Relaxed structures: Ru(0001) on CaZrO3(001) (orthorhombic perovskite structure)

The metal film is strained to fit the substrate, and the learned potential PET-MAD placed it. DFT then relaxed the substrate's upper half and the film's two nearest planes, with the rest of the film rigid.

The strained film alone (60 Ru atoms), relaxed in r2SCAN+rVV10:
60
Lattice="0 7.9908 0 -11.5106 0 0 0 0 29.3892" pbc="T T F"
Ru -9.61 0.445 17.482
Ru -5.039 0.88 17.499
Ru -0.439 1.438 17.484
Ru -7.313 2.017 17.474
Ru -2.673 2.635 17.464
Ru -9.61 3.107 17.481
Ru -5.035 3.544 17.494
Ru -0.438 4.104 17.481
Ru -7.31 4.681 17.472
Ru -2.678 5.298 17.466
Ru -9.605 5.775 17.485
Ru -5.039 6.209 17.495
Ru -0.43 6.771 17.488
Ru -7.313 7.345 17.473
Ru -2.676 7.957 17.468
Ru -10.379 1.732 19.549
Ru -10.384 4.394 19.549
Ru -5.794 4.875 19.55
Ru -1.186 0.106 19.551
Ru -8.08 0.66 19.552
Ru -3.46 1.236 19.554
Ru -5.799 2.212 19.551
Ru -1.182 2.772 19.551
Ru -8.082 3.323 19.551
Ru -3.46 3.897 19.553
Ru -1.189 5.432 19.552
Ru -8.076 5.989 19.551
Ru -3.464 6.561 19.552
Ru -10.379 7.058 19.553
Ru -5.8 7.537 19.55
Ru -9.609 0.424 21.695
Ru -5.004 0.956 21.695
Ru -0.4 1.489 21.695
Ru -7.306 2.022 21.695
Ru -2.702 2.555 21.695
Ru -9.609 3.087 21.695
Ru -5.004 3.62 21.695
Ru -0.4 4.153 21.695
Ru -7.306 4.685 21.695
Ru -2.702 5.218 21.695
Ru -9.609 5.751 21.695
Ru -5.004 6.284 21.695
Ru -0.4 6.816 21.695
Ru -7.306 7.349 21.695
Ru -2.702 7.882 21.695
Ru -1.167 0.068 23.823
Ru -8.074 0.601 23.823
Ru -3.469 1.134 23.823
Ru -10.376 1.667 23.823
Ru -5.772 2.199 23.823
Ru -1.167 2.732 23.823
Ru -8.074 3.265 23.823
Ru -3.469 3.798 23.823
Ru -10.376 4.33 23.823
Ru -5.772 4.863 23.823
Ru -1.167 5.396 23.823
Ru -8.074 5.929 23.823
Ru -3.469 6.461 23.823
Ru -10.376 6.994 23.823
Ru -5.772 7.527 23.823

The substrate's slab alone (16 Ca, 48 O and 16 Zr atoms), relaxed in r2SCAN+rVV10:
80
Lattice="0 7.9908 0 -11.5106 0 0 0 0 29.3892" pbc="T T F"
O -6.602 0.064 5.5
O -0.846 0.064 5.5
O -6.602 3.932 5.5
O -0.846 3.932 5.5
O -8.854 5.993 5.687
O -3.099 5.993 5.687
Ca -11.211 5.993 6.01
Ca -5.455 5.993 6.01
Ca -11.269 1.998 6.229
Ca -5.513 1.998 6.229
O -8.883 1.997 6.313
O -3.128 1.997 6.313
Zr -8.348 4.067 6.335
Zr -2.593 4.067 6.335
Zr -8.348 7.918 6.335
Zr -2.593 7.918 6.335
O -10.289 4.354 7.431
O -4.534 4.354 7.431
O -10.289 7.632 7.431
O -4.534 7.632 7.431
O -7.583 4.357 8.133
O -1.828 4.357 8.133
O -7.583 7.628 8.133
O -1.828 7.628 8.133
O -6.031 1.998 8.465
O -0.276 1.998 8.465
Zr -11.448 0.003 9.065
Zr -5.693 0.003 9.065
Zr -11.448 3.992 9.065
Zr -5.693 3.992 9.065
Ca -8.938 5.993 9.083
Ca -3.182 5.993 9.083
Ca -8.31 1.997 9.221
Ca -2.555 1.997 9.221
O -11.287 5.993 9.666
O -5.532 5.993 9.666
O -9.781 0.461 10.206
O -4.026 0.461 10.206
O -9.781 3.535 10.206
O -4.026 3.535 10.206
O -6.915 0.498 10.775
O -1.16 0.498 10.775
O -6.915 3.496 10.774
O -1.16 3.496 10.774
O -8.392 5.993 11.332
O -2.636 5.993 11.332
Ca -11.182 1.998 11.775
Ca -5.427 1.998 11.775
Zr -8.561 0.008 11.929
Zr -2.806 0.008 11.929
Zr -8.561 3.987 11.929
Zr -2.806 3.987 11.929
Ca -6.05 5.993 11.925
Ca -0.295 5.993 11.925
O -8.906 1.998 12.541
O -3.151 1.998 12.541
O -10.451 4.358 12.864
O -4.696 4.358 12.864
O -10.451 7.627 12.864
O -4.696 7.627 12.864
O -7.396 4.352 13.559
O -1.641 4.352 13.559
O -7.396 7.634 13.559
O -1.641 7.634 13.559
O -5.992 1.998 14.689
O -0.237 1.998 14.689
Zr -11.212 4.066 14.661
Zr -5.457 4.066 14.661
Zr -11.212 7.919 14.661
Zr -5.457 7.919 14.661
Ca -8.378 1.997 14.77
Ca -2.623 1.997 14.77
Ca -8.32 5.993 14.979
Ca -2.565 5.993 14.979
O -5.965 5.993 15.306
O -0.209 5.993 15.306
O -9.464 0.061 15.495
O -3.709 0.061 15.495
O -9.464 3.934 15.495
O -3.709 3.934 15.495

The strained film alone (60 Ru atoms), relaxed in r2SCAN+rVV10:
60
Lattice="0 7.9908 0 -11.5106 0 0 0 0 29.3892" pbc="T T F"
Ru -2.956 0.349 17.783
Ru -9.862 0.881 17.783
Ru -5.258 1.414 17.783
Ru -0.654 1.947 17.783
Ru -7.56 2.48 17.783
Ru -2.956 3.012 17.783
Ru -9.862 3.545 17.783
Ru -5.258 4.078 17.783
Ru -0.654 4.611 17.783
Ru -7.56 5.143 17.783
Ru -2.956 5.676 17.783
Ru -9.862 6.209 17.783
Ru -5.258 6.741 17.783
Ru -0.654 7.274 17.783
Ru -7.56 7.807 17.783
Ru -6.02 0.056 19.856
Ru -1.416 0.588 19.856
Ru -8.322 1.121 19.856
Ru -3.718 1.654 19.856
Ru -10.624 2.187 19.856
Ru -6.02 2.719 19.856
Ru -1.416 3.252 19.856
Ru -8.322 3.785 19.856
Ru -3.718 4.317 19.856
Ru -10.624 4.85 19.856
Ru -6.02 5.383 19.856
Ru -1.416 5.916 19.856
Ru -8.322 6.448 19.856
Ru -3.718 6.981 19.856
Ru -10.624 7.514 19.856
Ru -2.942 0.352 21.997
Ru -9.848 0.884 21.997
Ru -5.244 1.417 21.997
Ru -0.64 1.95 21.997
Ru -7.546 2.482 21.997
Ru -2.942 3.015 21.997
Ru -9.848 3.548 21.997
Ru -5.244 4.081 21.997
Ru -0.64 4.613 21.997
Ru -7.546 5.146 21.997
Ru -2.942 5.679 21.997
Ru -9.848 6.212 21.997
Ru -5.244 6.744 21.997
Ru -0.64 7.277 21.997
Ru -7.546 7.81 21.997
Ru -1.407 0.529 24.125
Ru -8.313 1.062 24.125
Ru -3.709 1.595 24.125
Ru -10.616 2.127 24.125
Ru -6.011 2.66 24.125
Ru -1.407 3.193 24.125
Ru -8.313 3.726 24.125
Ru -3.709 4.258 24.125
Ru -10.616 4.791 24.125
Ru -6.011 5.324 24.125
Ru -1.407 5.856 24.125
Ru -8.313 6.389 24.125
Ru -3.709 6.922 24.125
Ru -10.616 7.455 24.125
Ru -6.011 7.987 24.125
